Relaxed structures: Fddd TiSi2(111) on Pnma TiSi(210)

4 cells of TiSi2(111) on 2 of TiSi(210), with [1-10] along [001]; the film is strained by +4.9% and +3.0% in the plane and −1.4% along its normal. The learned potential PET-MAD placed the film on the substrate, for up to three pairs of terminations. DFT then relaxed up to 6 Å on each side of the interface, with the rest of the substrate held and the rest of the film rigid, and the same atoms of each slab alone.

The interface (104 Si and 72 Ti atoms), relaxed in r2SCAN+rVV10:
176
Lattice="4.9881 0 0 0 19.4799 0 0 0 40.32" pbc="T T F"
Si 0.737 1.668 7.39
Si 1.755 6.538 7.39
Si 0.737 11.408 7.39
Si 1.755 16.278 7.39
Ti 1.88 4.033 7.829
Ti 0.613 8.901 7.828
Ti 1.88 13.773 7.829
Ti 0.613 18.641 7.828
Si 4.323 3.433 8.103
Si 3.159 8.303 8.102
Si 4.323 13.173 8.103
Si 3.159 18.043 8.102
Ti 3.141 1.139 8.246
Ti 4.34 6.01 8.249
Ti 3.141 10.879 8.246
Ti 4.34 15.75 8.249
Si 0.66 4.338 9.973
Si 1.832 9.208 9.971
Si 0.66 14.078 9.973
Si 1.832 18.948 9.971
Ti 0.654 1.777 10.059
Ti 1.839 6.647 10.059
Ti 0.654 11.517 10.059
Ti 1.839 16.387 10.059
Ti 3.108 3.752 10.569
Ti 4.372 8.623 10.57
Ti 3.108 13.492 10.569
Ti 4.372 18.363 10.57
Si 3.243 1.203 10.749
Si 4.238 6.073 10.749
Si 3.243 10.943 10.749
Si 4.238 15.813 10.749
Si 1.772 2.121 12.364
Si 0.722 6.991 12.364
Si 1.772 11.861 12.364
Si 0.722 16.731 12.364
Ti 0.639 4.425 12.51
Ti 1.855 9.295 12.51
Ti 0.639 14.165 12.51
Ti 1.855 19.035 12.51
Ti 4.349 1.549 13.002
Ti 3.133 6.419 13.002
Ti 4.349 11.289 13.002
Ti 3.133 16.159 13.002
Si 3.219 13.593 13.14
Si 4.26 18.463 13.134
Si 3.215 3.856 13.166
Si 4.269 8.725 13.171
Si 1.776 14.555 14.743
Si 0.71 19.424 14.739
Si 1.76 4.818 14.785
Si 0.746 9.687 14.782
Ti 1.832 2.259 14.932
Ti 1.894 11.993 14.939
Ti 0.62 16.856 14.913
Ti 0.647 7.132 14.959
Ti 4.363 14.017 15.425
Ti 3.115 18.881 15.423
Si 4.257 1.682 15.537
Ti 4.338 4.253 15.501
Ti 3.147 9.13 15.497
Si 3.183 16.311 15.533
Si 3.205 6.55 15.579
Si 4.324 11.439 15.576
Ti 0.629 0.026 17.226
Ti 1.961 14.642 17.231
Si 1.733 17.209 17.227
Si 0.636 2.579 17.257
Ti 1.797 4.871 17.33
Si 1.815 7.472 17.325
Ti 0.581 9.741 17.312
Si 0.8 12.355 17.295
Ti 3.055 2.079 17.758
Ti 4.387 6.956 17.823
Ti 3.23 11.859 17.835
Ti 4.3 16.715 17.768
Si 3.154 9.275 18.141
Si 4.381 14.176 18.051
Si 3.135 19.011 18.054
Si 4.276 4.337 18.211
Si 4.739 1.042 19.31
Si 1.515 10.862 19.311
Si 1.069 15.737 19.269
Si 2.753 5.942 19.354
Si 1.751 3.262 19.821
Si 0.66 8.082 19.957
Si 4.447 12.816 20.149
Si 3.06 17.723 20.082
Ti 2.021 0.665 20.228
Ti 0.477 5.499 20.276
Ti 4.259 10.281 20.305
Ti 3.286 15.168 20.261
Ti 4.314 2.677 21.141
Ti 3.122 7.527 21.189
Ti 1.941 12.312 21.248
Ti 0.608 17.201 21.227
Si 3.012 4.878 21.546
Si 1.816 9.711 21.537
Si 0.715 14.572 21.481
Si 4.346 19.471 21.509
Si 1.82 1.988 22.411
Si 0.561 6.845 22.453
Si 4.338 11.673 22.503
Si 3.085 16.552 22.465
Si 0.686 4.272 22.679
Si 4.456 9.129 22.708
Si 3.285 14.003 22.695
Si 1.994 18.896 22.657
Si 4.443 1.371 23.594
Si 3.185 6.23 23.626
Si 1.964 11.08 23.638
Si 0.72 15.957 23.61
Ti 3.147 3.624 23.895
Ti 1.902 8.482 23.915
Ti 0.706 13.356 23.91
Ti 4.444 18.234 23.893
Ti 1.91 0.739 24.873
Ti 0.663 5.609 24.873
Ti 4.404 10.479 24.873
Ti 3.157 15.349 24.873
Si 0.638 2.999 25.15
Si 4.379 7.869 25.15
Si 3.132 12.739 25.15
Si 1.885 17.609 25.15
Si 4.365 0.084 26.087
Si 3.118 4.954 26.087
Si 1.871 9.824 26.087
Si 0.624 14.694 26.087
Si 3.233 2.399 26.352
Si 1.986 7.269 26.352
Si 0.739 12.139 26.352
Si 4.48 17.009 26.352
Si 0.724 4.348 27.281
Si 4.465 9.218 27.281
Si 3.218 14.088 27.281
Si 1.971 18.958 27.281
Ti 0.701 1.745 27.565
Ti 4.442 6.615 27.565
Ti 3.195 11.485 27.565
Ti 1.948 16.355 27.565
Ti 3.197 3.772 28.505
Ti 1.95 8.642 28.505
Ti 0.703 13.512 28.505
Ti 4.444 18.382 28.505
Si 3.11 1.108 28.79
Si 1.863 5.978 28.79
Si 0.616 10.848 28.79
Si 4.357 15.718 28.79
Si 0.641 3.14 29.769
Si 4.382 8.01 29.769
Si 3.135 12.88 29.769
Si 1.888 17.75 29.769
Si 0.769 0.583 30.023
Si 4.511 5.453 30.023
Si 3.264 10.323 30.023
Si 2.017 15.193 30.023
Si 3.293 2.54 30.721
Si 2.046 7.41 30.721
Si 0.799 12.28 30.721
Si 4.54 17.15 30.721
Ti 1.951 4.807 31.338
Ti 0.704 9.677 31.338
Ti 4.445 14.547 31.338
Ti 3.198 19.416 31.338
Ti 0.694 1.993 32.177
Ti 4.435 6.863 32.177
Ti 3.188 11.733 32.177
Ti 1.941 16.603 32.177
Si 4.523 4.343 32.458
Si 3.276 9.213 32.458
Si 2.029 14.083 32.458
Si 0.782 18.953 32.458
Si 3.152 2.377 33.025
Si 1.905 7.247 33.025
Si 0.658 12.117 33.025
Si 4.399 16.986 33.025

The strained slab of Fddd TiSi2(111) alone (64 Si and 32 Ti atoms), relaxed in r2SCAN+rVV10:
96
Lattice="4.9881 0 0 0 19.4799 0 0 0 26.88" pbc="T T F"
Si 4.44 0.168 6.59
Si 3.193 5.038 6.59
Si 1.946 9.908 6.59
Si 0.699 14.778 6.59
Si 1.826 3.104 7.218
Si 0.579 7.974 7.218
Si 4.32 12.844 7.218
Si 3.073 17.714 7.218
Ti 1.896 0.573 7.476
Ti 0.65 5.443 7.476
Ti 4.391 10.313 7.476
Ti 3.143 15.183 7.476
Ti 4.362 2.614 8.298
Ti 3.115 7.484 8.298
Ti 1.868 12.354 8.298
Ti 0.621 17.224 8.298
Si 4.327 0.021 8.905
Si 3.08 4.891 8.905
Si 1.833 9.761 8.905
Si 0.586 14.631 8.905
Si 1.821 1.965 9.632
Si 0.574 6.835 9.632
Si 4.315 11.705 9.632
Si 3.068 16.575 9.632
Si 0.716 4.263 9.873
Si 4.457 9.133 9.873
Si 3.21 14.003 9.873
Si 1.963 18.873 9.873
Si 4.43 1.41 10.872
Si 3.183 6.28 10.872
Si 1.936 11.15 10.872
Si 0.689 16.02 10.872
Ti 3.127 3.641 11.131
Ti 1.88 8.511 11.131
Ti 0.633 13.381 11.131
Ti 4.374 18.251 11.131
Ti 1.895 0.773 12.095
Ti 0.647 5.643 12.095
Ti 4.388 10.513 12.095
Ti 3.142 15.383 12.095
Si 0.623 3.033 12.371
Si 4.364 7.903 12.371
Si 3.117 12.773 12.371
Si 1.87 17.643 12.371
Si 4.35 0.118 13.308
Si 3.103 4.988 13.308
Si 1.856 9.858 13.308
Si 0.609 14.728 13.308
Si 3.218 2.433 13.574
Si 1.971 7.303 13.574
Si 0.724 12.173 13.574
Si 4.465 17.043 13.574
Si 0.709 4.382 14.502
Si 4.45 9.252 14.502
Si 3.203 14.122 14.502
Si 1.956 18.992 14.502
Ti 0.686 1.778 14.786
Ti 4.427 6.649 14.786
Ti 3.18 11.518 14.786
Ti 1.933 16.388 14.786
Ti 3.182 3.806 15.726
Ti 1.935 8.676 15.726
Ti 0.688 13.546 15.726
Ti 4.429 18.416 15.726
Si 3.095 1.142 16.011
Si 1.847 6.012 16.011
Si 0.6 10.882 16.011
Si 4.341 15.751 16.011
Si 0.626 3.174 16.99
Si 4.367 8.043 16.99
Si 3.12 12.914 16.99
Si 1.873 17.783 16.99
Si 0.754 0.617 17.244
Si 4.495 5.487 17.244
Si 3.248 10.357 17.244
Si 2.001 15.227 17.244
Si 3.278 2.574 17.943
Si 2.031 7.444 17.943
Si 0.784 12.314 17.943
Si 4.525 17.184 17.943
Ti 1.935 4.84 18.559
Ti 0.688 9.71 18.559
Ti 4.429 14.581 18.559
Ti 3.182 19.45 18.559
Ti 0.679 2.027 19.398
Ti 4.42 6.897 19.398
Ti 3.173 11.767 19.398
Ti 1.926 16.637 19.398
Si 4.508 4.377 19.679
Si 3.261 9.247 19.679
Si 2.013 14.117 19.679
Si 0.766 18.987 19.679
Si 3.137 2.41 20.246
Si 1.89 7.28 20.246
Si 0.643 12.15 20.246
Si 4.384 17.02 20.246
